Relaxed surfaces of ZrSnO4 (P2/c)

Miller indices refer to the conventional cell with roughly a = 4.9 Å, b = 5.8 Å, c = 5.3 Å, beta = 90.5°. A slab's termination, or an adsorbate's site, needn't be the most stable one. Unless it was free, the lattice is the bulk crystal's, which may come from another functional.

A (111) slab (32 O, 8 Sn and 8 Zr atoms), relaxed in PBEsol:
48
Lattice="7.2613 0 0 3.3809 6.7152 0 0 0 26.4684" pbc="T T F"
O 3.52 6.098 7.549
O 8 5.87 7.84
O 5.758 3.909 7.906
O 2.438 3.479 8.403
Zr 6 0.391 8.512
Sn 7.646 4.04 8.489
O 7.621 1.926 8.611
Zr 4.171 4.703 8.747
Sn 2.299 1.524 9.101
O 4.336 1.608 9.335
O 5.496 6.293 9.586
O 9.932 5.987 10.028
O 7.439 4.285 10.496
O 4.625 4.089 10.797
O 2.287 2.108 11.051
Sn 4.349 2.186 11.421
O 6.366 1.706 11.532
Zr 5.987 5.559 11.473
O 4.241 0.109 11.817
Zr 7.923 2.98 12.013
Sn 9.644 6.356 11.993
O 4.419 6.465 12.455
O 9.379 4.451 12.621
O 6.541 4.247 13.019
O 4.101 2.468 13.449
O 1.263 2.264 13.847
O 6.224 0.251 14.013
Sn 0.998 0.359 14.475
Zr 2.72 3.735 14.456
O 6.402 6.606 14.652
O 4.276 5.009 14.937
Zr 4.655 1.156 14.995
Sn 6.293 4.529 15.048
O 8.355 4.608 15.417
O 6.017 2.627 15.671
O 3.203 2.431 15.973
O 0.71 0.728 16.44
O 5.146 0.423 16.883
O 6.306 5.107 17.133
Sn 8.343 5.191 17.368
Zr 6.471 2.012 17.721
O 3.021 4.789 17.858
Sn 2.996 2.675 17.98
Zr 4.642 6.324 17.957
O 8.204 3.236 18.065
O 2.642 0.845 18.628
O 4.884 2.806 18.562
O 7.122 0.617 18.92

A (010) slab (16 O, 4 Sn and 4 Zr atoms), relaxed in PBEsol:
24
Lattice="4.8766 0 0 -0.1575 5.2329 0 0 0 25.2398" pbc="T T F"
O 3.624 2.771 7.53
O 1.016 5.079 7.53
Sn -0.039 1.308 8.103
Zr 2.32 3.925 8.633
O 3.537 0.35 9.232
O 1.261 2.267 9.232
O 3.457 3.021 10.345
O 1.183 4.828 10.345
Zr 2.399 1.308 10.848
Sn -0.118 3.925 11.611
O 3.755 0.36 12.049
O 1.043 2.257 12.049
O 3.676 2.976 13.191
O 0.964 4.873 13.191
Sn -0.039 1.308 13.628
Zr 2.32 3.925 14.391
O 3.536 0.405 14.895
O 1.262 2.212 14.895
O 3.458 2.966 16.008
O 1.182 4.883 16.008
Zr 2.399 1.308 16.607
Sn -0.118 3.925 17.136
O 3.703 0.154 17.71
O 1.095 2.462 17.71

A (110) slab (24 O, 6 Sn and 6 Zr atoms), relaxed in PBEsol:
36
Lattice="5.2353 0 0 0.1467 7.5169 0 0 0 24.8898" pbc="T T F"
O 0.127 0.396 7.53
O 2.342 3.889 7.591
O 2.903 1.104 8.221
Zr 3.866 2.905 8.246
O 4.854 4.888 8.16
Sn 4.086 6.77 8.285
O 2.29 6.293 9.061
O 0.444 2.567 9.242
Zr 1.356 4.447 9.249
Sn 1.218 0.69 9.28
O 3.084 3.432 10.026
O 4.965 7.179 10.077
O 2.128 0.794 11.148
O 0.414 4.582 11.176
Sn 3.952 3.638 11.875
Zr 3.979 7.344 11.883
O 4.747 1.774 11.982
O 3.021 5.535 11.987
O 2.214 3.177 12.903
O 0.488 6.938 12.908
Zr 1.256 1.368 13.007
Sn 1.283 5.074 13.015
O 2.96 0.401 13.741
O 4.822 4.13 13.714
O 0.27 1.533 14.812
O 2.151 5.28 14.863
Sn 3.871 0.505 15.61
Zr 3.879 4.265 15.641
O 4.791 6.145 15.648
O 2.945 2.419 15.829
Sn 1.149 1.942 16.605
Zr 1.37 5.807 16.643
O 2.185 0.091 16.669
O 0.381 3.824 16.729
O 2.893 4.823 17.299
O 4.961 0.799 17.359

A (11-1) slab (32 O, 8 Sn and 8 Zr atoms), relaxed in PBEsol:
48
Lattice="7.0465 0 0 -3.2659 6.7719 0 0 0 26.6496" pbc="T T F"
O 2.038 4.867 7.763
O 4.431 2.837 7.929
O -0.974 5.457 7.908
O 0.583 2.299 8.471
Zr 2.626 3.172 8.647
Sn 0.843 6.2 8.632
O 2.753 0.957 8.842
Sn -1.034 3.588 8.875
Zr 0.867 0.111 8.996
O 5.792 0.325 9.412
O 4.382 4.928 9.716
O 0.376 4.765 10.038
O 2.652 3.094 10.687
O 5.574 2.802 10.81
O 0.87 0.678 10.964
Zr 5.846 0.895 11.495
O 3.865 0.322 11.602
Sn 4.205 4.227 11.617
Zr 0.73 4.903 12.029
O 2.684 5.555 11.97
Sn 2.355 1.604 12.055
O -1.287 5.101 12.564
O 0.86 2.98 12.74
O 3.742 2.826 13.077
O 6.055 1.034 13.572
O 1.891 0.88 13.91
O 0.772 5.531 14.086
Sn 0.396 2.257 14.595
Zr -1.245 5.729 14.621
O 3.848 5.077 14.68
O -1.114 3.538 15.047
Sn 2.327 6.405 15.033
Zr 3.951 2.965 15.154
O 1.881 3.182 15.686
O 4.224 1.058 15.84
O 0.099 0.766 15.963
O -0.891 5.867 16.611
O 2.15 5.704 16.934
O 4.006 3.535 17.238
Zr 1.884 3.749 17.653
Sn 3.785 0.272 17.775
O -0.002 2.903 17.808
Zr 0.126 0.688 18.003
Sn -1.358 4.432 18.017
O 2.168 1.561 18.179
O 5.367 1.023 18.72
O 0.459 5.175 18.742
O -2.552 5.765 18.887
